Relaxed structures from a DFT study of these cases:
- MoO2Cl2 adsorbed on a full inhibitor layer of chlorotrimethylsilane (bound by SiMe3Cl + H* → SiC3H9* + HCl; 2.7 per nm²) on amorphous Al2O3 with 7.2 OH per nm²
- the reaction O-H* + MoO2Cl2 → O-MoO2Cl* + HCl at a full inhibitor layer of chlorotrimethylsilane (bound by SiMe3Cl + H* → SiC3H9* + HCl; 2.7 per nm²) on amorphous Al2O3 with 7.2 OH per nm²
- the reaction O-[C3H9Si]* + MoO2Cl2 → O-MoOCl2(O[C3H9Si])* at a full inhibitor layer of chlorotrimethylsilane (bound by SiMe3Cl + H* → SiC3H9* + HCl; 2.7 per nm²) on amorphous Al2O3 with 7.2 OH per nm²
- MoO2Cl2 adsorbed on a full inhibitor layer of chlorotrimethylsilane (bound by SiMe3Cl + H* → SiC3H9* + HCl; 2.7 per nm²), less one molecule per cell, on amorphous Al2O3 with 7.2 OH per nm²
- the reaction O-H* + MoO2Cl2 → O-MoO2Cl* + HCl at a full inhibitor layer of chlorotrimethylsilane (bound by SiMe3Cl + H* → SiC3H9* + HCl; 2.7 per nm²), less one molecule per cell, on amorphous Al2O3 with 7.2 OH per nm²
- the reaction O-[C3H9Si]* + MoO2Cl2 → O-MoO2Cl* + [C3H9Si]Cl at a full inhibitor layer of chlorotrimethylsilane (bound by SiMe3Cl + H* → SiC3H9* + HCl; 2.7 per nm²), less one molecule per cell, on amorphous Al2O3 with 7.2 OH per nm²

They can include metastable forms and reference structures, such as a clean host or a free molecule. Learned potentials proposed many of the starting structures, and made any amorphous part.

A slab (Al36C9H38O61Si3), relaxed in r2SCAN+rVV10 with the first 52 atoms held:
147
Lattice="10.3634 0 0 -0.0736 10.699 0 0 0 27.5" pbc="T T F"
H 0.559 4.656 6
H 9.607 0.713 6.199
H 5.632 10.403 6.731
O 0.467 5.129 6.829
O 9.748 10.666 6.761
H 9.216 6.821 7.071
O 5.081 10.394 7.52
H 5.85 3.325 7.611
H 1.074 0.032 7.696
O 8.667 6.339 7.703
O 9.895 2.857 7.856
O 7.309 9.059 7.923
O 7.394 1.112 8.008
O 5.21 2.731 8.013
O 2.407 3.369 8.13
Al 9.449 4.684 8.081
Al 1.776 5.05 8.104
O 2.843 6.349 8.106
Al 8.641 10.293 8.097
O 1.708 0.529 8.281
Al 1.059 2.227 8.485
Al 5.694 1.061 8.626
O 7.882 4.029 8.639
O 9.609 8.793 8.656
Al 8.473 2.212 8.85
Al 5.698 9.097 8.78
Al 8.071 7.672 8.858
O 3.776 9.044 9.201
Al 3.864 3.176 9.336
O 0.419 4.942 9.326
O 9.387 0.712 9.424
Al 3.141 7.388 9.432
O 4.031 1.361 9.509
O 6.329 7.542 9.528
Al 2.936 10.63 9.5
O 5.972 10.427 9.972
Al 6.879 4.149 10.114
O 0.801 2.328 10.245
O 5.134 4.168 10.174
Al 10.305 8.272 10.16
O 1.593 7.613 10.329
O 9.011 7.104 10.36
O 7.605 2.534 10.503
O 2.728 4.054 10.619
Al 0.226 0.58 10.739
O 4.096 6.629 10.674
Al 0.954 4.024 10.781
O 1.936 10.629 10.955
O 7.274 5.504 11.122
Al 5.875 6.843 11.183
O 9.971 9.604 11.252
Al 4.009 4.947 11.604
Al 5.882 10.118 11.638
Al 8.894 5.928 11.705
O 10.054 4.537 11.956
Al 8.011 1.816 12.089
Al 1.989 7.264 12.081
O 9.738 1.324 12.217
O 6.368 8.455 12.202
O 4.383 10.535 12.488
O 6.877 0.556 12.576
O 2.476 5.647 12.569
O 5.237 5.968 12.614
O 0.268 7.416 12.662
Al 2.548 10.396 12.692
O 4.516 3.564 12.755
Al 10.094 9.119 12.896
O 2.725 8.535 13.06
O 7.639 3.121 13.186
O 2.3 1.427 13.316
O 8.612 5.905 13.518
O 0.868 10.224 13.549
Al 0.382 1.202 13.721
Al 3.489 2.587 13.813
Al 6.012 3.343 13.767
Al 9.665 4.344 13.822
Al 7.068 8.528 13.886
O 8.817 8.598 13.949
Al 5.349 0.242 14.023
Al 2.266 5.357 14.315
Al 5.138 6.153 14.314
O 0.303 2.904 14.364
O 5.073 1.915 14.482
O 0.543 5.499 14.532
Al 9.957 7.029 14.454
H 1.244 3.245 14.672
O 2.637 3.741 14.791
O 6.495 7.156 14.8
O 6.619 10.023 14.8
O 9.368 0.931 14.947
O 6.052 4.724 14.898
O 3.501 6.572 14.859
Al 2.851 8.331 14.931
O 3.878 9.98 14.882
Al 7.645 5.626 15.104
O 0.992 8.029 15.178
O 8.647 4.117 15.373
Al 8.009 10.694 15.719
H 3.806 10.162 15.833
Al 9.179 2.506 15.91
O 8.858 6.738 15.942
H 0.883 8.211 16.119
H 1.921 0.488 16.219
H 8.554 7.592 16.322
O 7.647 1.56 16.582
H 2.819 1.981 16.584
H 4.791 2.881 16.728
O 3 8.53 16.698
O 8.419 9.368 16.765
C 2.324 1.114 17.023
H 5.244 6.243 17.175
O 10.225 2.51 17.265
H 2.517 5.301 17.324
H 5.811 4.103 17.475
H 3.059 0.513 17.567
C 5.384 3.109 17.61
H 8.935 9.536 17.555
H 5.35 10.447 17.679
H 1.16 6.331 17.784
H 5.806 7.817 17.75
Si 6.717 1.867 17.959
C 2.201 6.086 18.018
C 5.11 6.999 17.952
Si 3.327 7.583 17.981
Si 0.927 1.66 18.136
H 0.353 9.922 18.245
C 5.988 0.234 18.482
H 4.712 3.156 18.473
H 6.672 10.222 18.815
C 0.166 0.089 18.863
H 5.39 6.537 18.903
H 9.443 0.158 18.957
H 8.314 3.473 18.958
H 2.201 5.649 19.02
H 2.155 3.533 19.169
H 5.296 0.399 19.312
C 7.767 2.597 19.313
C 1.599 2.674 19.545
C 3.038 8.552 19.554
H 3.577 9.501 19.551
H 8.495 1.907 19.738
H 1.977 8.77 19.692
H 0.486 10.588 19.862
H 7.103 2.922 20.12
H 2.276 2.074 20.16
H 0.802 3.049 20.191
H 3.372 7.982 20.425

A slab (Al36C9Cl2H38MoO63Si3), relaxed in r2SCAN+rVV10 with the first 52 atoms held:
152
Lattice="10.3634 0 0 -0.0736 10.699 0 0 0 30" pbc="T T F"
H 0.559 4.656 6
H 9.607 0.713 6.199
H 5.632 10.403 6.731
O 0.467 5.129 6.829
O 9.748 10.666 6.761
H 9.216 6.821 7.071
O 5.081 10.394 7.52
H 5.85 3.325 7.611
H 1.074 0.032 7.696
O 8.667 6.339 7.703
O 9.895 2.857 7.856
O 7.309 9.059 7.923
O 7.394 1.112 8.008
O 5.21 2.731 8.013
O 2.407 3.369 8.13
Al 9.449 4.684 8.081
Al 1.776 5.05 8.104
O 2.843 6.349 8.106
Al 8.641 10.293 8.097
O 1.708 0.529 8.281
Al 1.059 2.227 8.485
Al 5.694 1.061 8.626
O 7.882 4.029 8.639
O 9.609 8.793 8.656
Al 8.473 2.212 8.85
Al 5.698 9.097 8.78
Al 8.071 7.672 8.858
O 3.776 9.044 9.201
Al 3.864 3.176 9.336
O 0.419 4.942 9.326
O 9.387 0.712 9.424
Al 3.141 7.388 9.432
O 4.031 1.361 9.509
O 6.329 7.542 9.528
Al 2.936 10.63 9.5
O 5.972 10.427 9.972
Al 6.879 4.149 10.114
O 0.801 2.328 10.245
O 5.134 4.168 10.174
Al 10.305 8.272 10.16
O 1.593 7.613 10.329
O 9.011 7.104 10.36
O 7.605 2.534 10.503
O 2.728 4.054 10.619
Al 0.226 0.58 10.739
O 4.096 6.629 10.674
Al 0.954 4.024 10.781
O 1.936 10.629 10.955
O 7.274 5.504 11.122
Al 5.875 6.843 11.183
O 9.971 9.604 11.252
Al 4.009 4.947 11.604
Al 5.89 10.099 11.637
Al 8.883 5.939 11.711
O 10.059 4.556 11.952
Al 8.006 1.796 12.078
Al 1.996 7.276 12.091
O 9.742 1.328 12.215
O 6.38 8.428 12.187
O 4.392 10.515 12.495
O 6.904 0.516 12.568
O 2.481 5.653 12.571
O 5.239 5.971 12.622
O 0.273 7.446 12.671
Al 2.554 10.393 12.696
O 4.505 3.569 12.752
Al 10.099 9.146 12.9
O 2.729 8.542 13.081
O 7.601 3.069 13.185
O 2.316 1.433 13.314
O 8.629 5.953 13.519
O 0.872 10.25 13.546
Al 0.411 1.235 13.705
Al 3.498 2.591 13.822
Al 5.997 3.347 13.76
Al 9.722 4.394 13.806
Al 7.072 8.48 13.865
Al 5.35 0.226 14.028
O 8.816 8.686 13.977
O 0.338 2.933 14.325
Al 2.301 5.362 14.322
Al 5.15 6.146 14.329
Al 9.986 7.051 14.446
O 5.074 1.904 14.465
O 0.583 5.53 14.535
H 1.268 3.261 14.654
O 2.663 3.746 14.813
O 6.504 7.144 14.837
O 6.61 9.966 14.768
O 6.051 4.712 14.903
O 3.513 6.589 14.866
O 3.858 10.005 14.912
O 9.395 0.961 14.952
Al 2.855 8.338 14.977
Al 7.648 5.63 15.204
O 0.996 8.078 15.183
O 8.65 4.121 15.257
Al 8.065 10.586 15.612
Al 8.916 2.488 15.808
O 8.918 6.775 15.903
H 3.817 10.158 15.87
H 0.767 8.4 16.064
O 7.505 1.438 16.423
H 8.648 7.6 16.356
O 3.048 8.544 16.744
O 8.626 9.384 16.731
H 5.435 3.535 16.876
H 4.25 2.243 16.972
H 5.485 9.899 16.99
H 2.141 1.887 17.276
H 2.803 5.406 17.272
O 9.629 2.794 17.404
H 0.895 0.654 17.509
C 5.102 2.693 17.48
H 8.77 9.553 17.662
Si 6.454 1.458 17.754
H 0.196 7.624 17.821
H 2.575 0.269 17.872
C 1.823 1.062 17.92
Cl 7.616 4.964 17.94
O 0.393 5.271 17.865
C 5.715 10.426 17.916
H 4.338 5.944 17.955
C 3.25 5.985 18.08
Si 2.713 7.777 18.145
H 4.762 3.094 18.436
C 0.894 8.041 18.548
H 6.401 9.783 18.473
H 4.794 10.476 18.498
Mo 9.858 4.1 18.625
H 0.715 9.118 18.632
H 3.009 5.478 19.019
H 8.37 1.292 19.334
C 7.383 1.76 19.347
H 0.636 7.591 19.511
H 7.488 2.814 19.604
O 0.729 3.096 19.559
H 4.686 8.366 19.584
C 3.603 8.482 19.638
Si 1.585 1.659 19.674
H 3.379 9.534 19.828
H 10.062 0.102 20.187
H 6.821 1.295 20.164
H 3.599 3.005 20.187
H 3.907 1.287 20.47
H 3.258 7.921 20.513
C 3.162 2.08 20.564
C 0.595 0.46 20.697
Cl 9.146 4.977 20.667
H 1.126 10.283 20.944
H 0.284 0.927 21.634
H 2.959 2.22 21.629

A slab (Al36C6Cl2H30MoO63Si2), relaxed in r2SCAN+rVV10 with the first 52 atoms held:
140
Lattice="10.3634 0 0 -0.0736 10.699 0 0 0 27.5" pbc="T T F"
H 0.559 4.656 6
H 9.607 0.713 6.199
H 5.632 10.403 6.731
O 0.467 5.129 6.829
O 9.748 10.666 6.761
H 9.216 6.821 7.071
O 5.081 10.394 7.52
H 5.85 3.325 7.611
H 1.074 0.032 7.696
O 8.667 6.339 7.703
O 9.895 2.857 7.856
O 7.309 9.059 7.923
O 7.394 1.112 8.008
O 5.21 2.731 8.013
O 2.407 3.369 8.13
Al 9.449 4.684 8.081
Al 1.776 5.05 8.104
O 2.843 6.349 8.106
Al 8.641 10.293 8.097
O 1.708 0.529 8.281
Al 1.059 2.227 8.485
Al 5.694 1.061 8.626
O 7.882 4.029 8.639
O 9.609 8.793 8.656
Al 8.473 2.212 8.85
Al 5.698 9.097 8.78
Al 8.071 7.672 8.858
O 3.776 9.044 9.201
Al 3.864 3.176 9.336
O 0.419 4.942 9.326
O 9.387 0.712 9.424
Al 3.141 7.388 9.432
O 4.031 1.361 9.509
O 6.329 7.542 9.528
Al 2.936 10.63 9.5
O 5.972 10.427 9.972
Al 6.879 4.149 10.114
O 0.801 2.328 10.245
O 5.134 4.168 10.174
Al 10.305 8.272 10.16
O 1.593 7.613 10.329
O 9.011 7.104 10.36
O 7.605 2.534 10.503
O 2.728 4.054 10.619
Al 0.226 0.58 10.739
O 4.096 6.629 10.674
Al 0.954 4.024 10.781
O 1.936 10.629 10.955
O 7.274 5.504 11.122
Al 5.875 6.843 11.183
O 9.971 9.604 11.252
Al 4.009 4.947 11.604
Al 5.902 10.104 11.641
Al 8.877 5.949 11.712
O 10.04 4.544 11.936
Al 8.019 1.808 12.08
Al 1.992 7.266 12.084
O 9.75 1.325 12.222
O 6.382 8.43 12.204
O 4.396 10.523 12.483
O 6.9 0.542 12.572
O 2.479 5.646 12.567
O 5.239 5.972 12.624
O 0.27 7.442 12.658
Al 2.561 10.383 12.694
O 4.512 3.561 12.756
Al 10.089 9.135 12.9
O 2.74 8.527 13.064
O 7.642 3.092 13.198
O 2.305 1.43 13.311
O 8.61 5.965 13.512
O 0.884 10.222 13.539
Al 0.424 1.207 13.708
Al 3.492 2.588 13.819
Al 6.011 3.334 13.764
Al 9.661 4.393 13.769
Al 7.064 8.455 13.892
Al 5.339 0.228 14.025
O 8.812 8.656 13.985
Al 2.273 5.358 14.32
Al 5.143 6.124 14.333
O 0.281 2.907 14.381
Al 9.962 7.023 14.421
O 5.068 1.905 14.488
O 0.551 5.5 14.484
H 1.244 3.265 14.672
O 2.6 3.723 14.788
O 6.594 9.965 14.766
O 6.022 4.683 14.911
O 3.505 6.564 14.867
O 6.491 7.124 14.881
Al 2.837 8.321 14.942
O 3.831 10.021 14.874
O 9.438 0.904 14.962
O 0.997 8.013 15.174
O 8.68 4.154 15.282
Al 7.581 5.594 15.344
Al 8.046 10.603 15.607
Al 9.115 2.522 15.758
H 3.736 10.216 15.819
O 8.942 6.754 15.951
H 0.907 8.091 16.135
O 7.597 1.536 16.295
H 8.684 7.621 16.349
H 1.938 1.556 16.515
H 0.827 0.162 16.606
O 2.964 8.54 16.696
O 8.528 9.367 16.721
H 6.839 1.809 16.814
C 1.379 0.899 17.193
O 7.517 5.037 17.284
H 5.782 9.638 17.337
O 9.795 2.987 17.36
H 5.49 6.723 17.399
Cl 0.952 5.513 17.668
H 8.513 9.447 17.675
H 2.112 0.348 17.788
H 4.029 5.902 17.962
H 4.698 0.047 18.112
Mo 9.075 5.018 18.091
Si 3.79 8.377 18.082
C 4.697 6.746 18.152
C 5.079 9.751 18.168
Si 0.328 1.934 18.343
H 8.605 0.633 18.726
H 2.308 3.289 18.983
H 5.175 6.588 19.123
Cl 8.877 7.104 19.081
H 5.655 9.708 19.097
C 9.48 0.905 19.322
C 1.489 2.797 19.507
O 8.86 4.186 19.521
H 1.822 7.78 19.455
C 2.615 8.529 19.526
H 2.139 9.513 19.559
H 9.876 10.686 19.686
H 9.117 1.462 20.188
H 1.919 2.024 20.153
H 1.003 3.529 20.152
H 3.129 8.381 20.479

A slab (Al36C6Cl2H30MoO63Si2), relaxed in r2SCAN+rVV10 with the first 52 atoms held:
140
Lattice="10.3634 0 0 -0.0736 10.699 0 0 0 27.5" pbc="T T F"
H 0.559 4.656 6
H 9.607 0.713 6.199
H 5.632 10.403 6.731
O 0.467 5.129 6.829
O 9.748 10.666 6.761
H 9.216 6.821 7.071
O 5.081 10.394 7.52
H 5.85 3.325 7.611
H 1.074 0.032 7.696
O 8.667 6.339 7.703
O 9.895 2.857 7.856
O 7.309 9.059 7.923
O 7.394 1.112 8.008
O 5.21 2.731 8.013
O 2.407 3.369 8.13
Al 9.449 4.684 8.081
Al 1.776 5.05 8.104
O 2.843 6.349 8.106
Al 8.641 10.293 8.097
O 1.708 0.529 8.281
Al 1.059 2.227 8.485
Al 5.694 1.061 8.626
O 7.882 4.029 8.639
O 9.609 8.793 8.656
Al 8.473 2.212 8.85
Al 5.698 9.097 8.78
Al 8.071 7.672 8.858
O 3.776 9.044 9.201
Al 3.864 3.176 9.336
O 0.419 4.942 9.326
O 9.387 0.712 9.424
Al 3.141 7.388 9.432
O 4.031 1.361 9.509
O 6.329 7.542 9.528
Al 2.936 10.63 9.5
O 5.972 10.427 9.972
Al 6.879 4.149 10.114
O 0.801 2.328 10.245
O 5.134 4.168 10.174
Al 10.305 8.272 10.16
O 1.593 7.613 10.329
O 9.011 7.104 10.36
O 7.605 2.534 10.503
O 2.728 4.054 10.619
Al 0.226 0.58 10.739
O 4.096 6.629 10.674
Al 0.954 4.024 10.781
O 1.936 10.629 10.955
O 7.274 5.504 11.122
Al 5.875 6.843 11.183
O 9.971 9.604 11.252
Al 4.009 4.947 11.604
Al 5.886 10.129 11.647
Al 8.893 5.925 11.7
O 10.064 4.55 11.957
Al 8.016 1.819 12.09
Al 1.991 7.279 12.078
O 9.738 1.319 12.204
O 6.374 8.453 12.198
O 4.382 10.532 12.521
O 6.895 0.554 12.567
O 2.466 5.648 12.553
O 5.236 5.975 12.618
O 0.273 7.436 12.658
Al 2.541 10.39 12.681
O 4.494 3.597 12.812
Al 10.092 9.142 12.905
O 2.74 8.531 13.069
O 7.618 3.116 13.187
O 2.304 1.433 13.298
O 8.625 5.933 13.511
O 0.888 10.237 13.522
Al 0.383 1.224 13.718
Al 3.506 2.543 13.799
Al 6.016 3.318 13.815
Al 9.701 4.335 13.829
Al 7.076 8.513 13.874
O 8.828 8.601 13.986
Al 5.319 0.202 14.077
Al 2.262 5.391 14.285
Al 5.152 6.148 14.322
O 0.223 2.883 14.371
Al 9.959 7.044 14.423
O 5.051 1.893 14.495
O 0.56 5.519 14.541
H 1.625 3.339 14.848
O 2.582 3.715 14.799
O 3.504 6.543 14.847
O 6.522 7.14 14.803
O 6.631 10.002 14.775
O 9.432 0.828 14.943
O 6.041 4.714 14.919
Al 2.848 8.322 14.948
O 3.924 9.911 14.959
Al 7.645 5.61 15.085
O 0.975 8.05 15.151
O 8.665 4.163 15.366
Al 8.066 0.043 15.67
Al 9.274 2.523 15.804
H 3.952 10.002 15.93
O 8.872 6.752 15.954
H 0.884 8.239 16.094
H 1.718 0.33 16.34
O 7.62 1.667 16.309
H 2.844 1.701 16.506
H 9.36 6.297 16.654
O 2.95 8.433 16.705
H 8.451 8.668 16.787
O 8.266 9.598 17.004
C 2.225 0.985 17.056
H 7.303 1.761 17.219
O 10.204 2.558 17.239
H 1.164 5.825 17.193
H 4.193 5.475 17.339
H 2.896 0.353 17.646
H 5.262 6.801 17.819
O 5.615 9.536 17.784
C 1.262 6.538 18.019
H 0.431 7.252 17.983
Si 2.891 7.488 18.03
C 4.328 6.285 18.062
Si 0.996 1.884 18.159
H 2.403 3.911 18.432
O 7.48 0.622 18.811
Mo 6.964 9.684 18.79
H 1.131 5.976 18.945
H 10.181 10.473 18.883
H 4.449 5.827 19.047
C 1.942 3.184 19.104
Cl 8.252 7.761 19.187
C 0.274 0.67 19.379
H 3.62 9.329 19.532
C 2.85 8.556 19.553
H 1.88 9.051 19.629
H 2.742 2.72 19.688
H 1.298 3.726 19.799
H 9.813 1.121 19.934
H 1.033 0.356 20.1
H 2.993 7.97 20.464
Cl 6.069 9.499 20.871

A slab (Al36C6H30O61Si2), relaxed in r2SCAN+rVV10 with the first 52 atoms held:
135
Lattice="10.3634 0 0 -0.0736 10.699 0 0 0 27.5" pbc="T T F"
H 0.559 4.656 6
H 9.607 0.713 6.199
H 5.632 10.403 6.731
O 0.467 5.129 6.829
O 9.748 10.666 6.761
H 9.216 6.821 7.071
O 5.081 10.394 7.52
H 5.85 3.325 7.611
H 1.074 0.032 7.696
O 8.667 6.339 7.703
O 9.895 2.857 7.856
O 7.309 9.059 7.923
O 7.394 1.112 8.008
O 5.21 2.731 8.013
O 2.407 3.369 8.13
Al 9.449 4.684 8.081
Al 1.776 5.05 8.104
O 2.843 6.349 8.106
Al 8.641 10.293 8.097
O 1.708 0.529 8.281
Al 1.059 2.227 8.485
Al 5.694 1.061 8.626
O 7.882 4.029 8.639
O 9.609 8.793 8.656
Al 8.473 2.212 8.85
Al 5.698 9.097 8.78
Al 8.071 7.672 8.858
O 3.776 9.044 9.201
Al 3.864 3.176 9.336
O 0.419 4.942 9.326
O 9.387 0.712 9.424
Al 3.141 7.388 9.432
O 4.031 1.361 9.509
O 6.329 7.542 9.528
Al 2.936 10.63 9.5
O 5.972 10.427 9.972
Al 6.879 4.149 10.114
O 0.801 2.328 10.245
O 5.134 4.168 10.174
Al 10.305 8.272 10.16
O 1.593 7.613 10.329
O 9.011 7.104 10.36
O 7.605 2.534 10.503
O 2.728 4.054 10.619
Al 0.226 0.58 10.739
O 4.096 6.629 10.674
Al 0.954 4.024 10.781
O 1.936 10.629 10.955
O 7.274 5.504 11.122
Al 5.875 6.843 11.183
O 9.971 9.604 11.252
Al 4.009 4.947 11.604
Al 5.889 10.122 11.642
Al 8.891 5.933 11.7
O 10.052 4.544 11.953
Al 8.016 1.818 12.087
Al 1.987 7.269 12.084
O 9.745 1.327 12.216
O 6.371 8.449 12.193
O 4.388 10.533 12.499
O 6.89 0.555 12.574
O 2.468 5.647 12.56
O 5.237 5.966 12.619
O 0.265 7.426 12.666
Al 2.552 10.393 12.691
O 4.514 3.563 12.767
Al 10.09 9.127 12.898
O 2.731 8.534 13.065
O 7.636 3.124 13.18
O 2.306 1.428 13.323
O 8.609 5.927 13.51
O 0.878 10.224 13.534
Al 0.401 1.203 13.714
Al 3.491 2.589 13.832
Al 6.013 3.334 13.777
Al 9.668 4.362 13.809
Al 7.059 8.505 13.876
Al 5.337 0.233 14.041
O 8.81 8.623 13.962
Al 2.262 5.358 14.305
Al 5.128 6.137 14.324
O 0.298 2.913 14.351
O 5.072 1.911 14.502
O 0.543 5.512 14.531
Al 9.955 7.041 14.457
H 1.238 3.253 14.671
O 2.625 3.746 14.794
O 6.485 7.144 14.807
O 6.61 9.995 14.783
O 9.416 0.911 14.945
O 6.046 4.711 14.916
O 3.489 6.57 14.851
Al 2.845 8.328 14.941
O 3.868 9.983 14.902
Al 7.641 5.628 15.097
O 0.981 8.047 15.181
O 8.653 4.137 15.344
Al 8.033 10.658 15.655
Al 9.18 2.52 15.859
O 8.852 6.744 15.937
H 3.816 10.141 15.86
H 0.84 8.249 16.115
H 1.997 0.653 16.32
O 7.61 1.579 16.347
H 8.565 7.585 16.349
H 2.919 2.122 16.71
O 3.017 8.512 16.701
O 8.432 9.413 16.797
H 6.873 1.86 16.889
C 2.373 1.278 17.138
O 10.169 2.55 17.248
H 3.848 5.425 17.303
H 0.928 6.298 17.596
H 8.87 9.645 17.618
H 3.066 0.664 17.722
H 5.171 6.528 17.707
C 4.174 6.193 18.009
Si 2.988 7.644 18.075
Si 0.94 1.882 18.185
C 1.257 6.989 18.378
H 0.52 7.798 18.433
H 0.248 10.194 18.476
H 1.976 4.004 18.882
H 4.27 5.722 18.992
C 0.229 0.395 19.092
H 9.538 0.553 19.334
H 1.197 6.45 19.326
H 4.509 9.129 19.346
C 1.567 3.14 19.41
C 3.491 8.756 19.491
H 2.828 9.621 19.572
H 0.754 0.187 20.028
H 2.357 2.725 20.042
H 0.766 3.497 20.062
H 3.466 8.229 20.447

A slab (Al36C6H30O61Si2), relaxed in r2SCAN+rVV10 with the first 52 atoms held:
135
Lattice="10.3634 0 0 -0.0736 10.699 0 0 0 27.5" pbc="T T F"
H 0.559 4.656 6
H 9.607 0.713 6.199
H 5.632 10.403 6.731
O 0.467 5.129 6.829
O 9.748 10.666 6.761
H 9.216 6.821 7.071
O 5.081 10.394 7.52
H 5.85 3.325 7.611
H 1.074 0.032 7.696
O 8.667 6.339 7.703
O 9.895 2.857 7.856
O 7.309 9.059 7.923
O 7.394 1.112 8.008
O 5.21 2.731 8.013
O 2.407 3.369 8.13
Al 9.449 4.684 8.081
Al 1.776 5.05 8.104
O 2.843 6.349 8.106
Al 8.641 10.293 8.097
O 1.708 0.529 8.281
Al 1.059 2.227 8.485
Al 5.694 1.061 8.626
O 7.882 4.029 8.639
O 9.609 8.793 8.656
Al 8.473 2.212 8.85
Al 5.698 9.097 8.78
Al 8.071 7.672 8.858
O 3.776 9.044 9.201
Al 3.864 3.176 9.336
O 0.419 4.942 9.326
O 9.387 0.712 9.424
Al 3.141 7.388 9.432
O 4.031 1.361 9.509
O 6.329 7.542 9.528
Al 2.936 10.63 9.5
O 5.972 10.427 9.972
Al 6.879 4.149 10.114
O 0.801 2.328 10.245
O 5.134 4.168 10.174
Al 10.305 8.272 10.16
O 1.593 7.613 10.329
O 9.011 7.104 10.36
O 7.605 2.534 10.503
O 2.728 4.054 10.619
Al 0.226 0.58 10.739
O 4.096 6.629 10.674
Al 0.954 4.024 10.781
O 1.936 10.629 10.955
O 7.274 5.504 11.122
Al 5.875 6.843 11.183
O 9.971 9.604 11.252
Al 4.009 4.947 11.604
Al 5.892 10.119 11.64
Al 8.889 5.932 11.7
O 10.054 4.547 11.954
Al 8.014 1.818 12.087
Al 1.987 7.27 12.087
O 9.743 1.329 12.212
O 6.377 8.446 12.189
O 4.391 10.531 12.491
O 6.89 0.552 12.576
O 2.47 5.648 12.564
O 5.238 5.968 12.619
O 0.267 7.434 12.676
Al 2.556 10.394 12.697
O 4.511 3.568 12.766
Al 10.09 9.134 12.9
O 2.734 8.533 13.069
O 7.626 3.122 13.176
O 2.304 1.434 13.315
O 8.612 5.936 13.51
O 0.879 10.228 13.537
Al 0.402 1.21 13.709
Al 3.487 2.593 13.828
Al 6.009 3.338 13.777
Al 9.677 4.368 13.812
Al 7.06 8.505 13.87
Al 5.338 0.241 14.032
O 8.811 8.642 13.976
Al 2.266 5.36 14.312
Al 5.128 6.139 14.323
O 0.3 2.916 14.35
O 5.067 1.915 14.499
O 0.547 5.516 14.532
Al 9.965 7.045 14.467
H 1.241 3.255 14.672
O 2.623 3.744 14.798
O 6.485 7.148 14.807
O 6.599 9.989 14.778
O 9.405 0.918 14.926
O 6.046 4.715 14.914
O 3.494 6.572 14.857
Al 2.843 8.329 14.945
O 3.834 10.02 14.884
Al 7.642 5.629 15.093
O 0.988 8.048 15.196
O 8.645 4.134 15.333
Al 8.045 10.639 15.635
H 3.728 10.25 15.821
Al 9.159 2.515 15.852
O 8.854 6.742 15.938
H 0.873 8.236 16.137
H 8.575 7.59 16.344
O 7.605 1.544 16.351
H 1.87 0.542 16.486
H 2.835 2.026 16.701
O 2.991 8.506 16.703
O 8.51 9.395 16.758
H 6.889 1.787 16.937
C 2.283 1.24 17.224
O 10.121 2.574 17.254
H 5.412 6.402 17.292
H 5.922 9.272 17.382
H 3.844 5.683 17.67
H 8.553 9.595 17.695
H 2.978 0.676 17.851
C 4.569 6.435 17.988
Si 3.823 8.154 18.049
Si 0.889 1.979 18.24
C 5.248 9.364 18.239
H 4.907 10.402 18.302
H 1.96 4.154 18.701
H -0.035 10.399 18.719
H 4.949 6.141 18.971
H 5.833 9.157 19.14
C 0.151 0.62 19.302
C 1.556 3.347 19.318
H 1.869 7.547 19.445
C 2.676 8.281 19.516
H 2.218 9.271 19.565
H 9.532 0.913 19.679
H 0.767 3.774 19.942
H 2.353 2.997 19.979
H 0.778 0.379 20.163
H 3.2 8.107 20.46
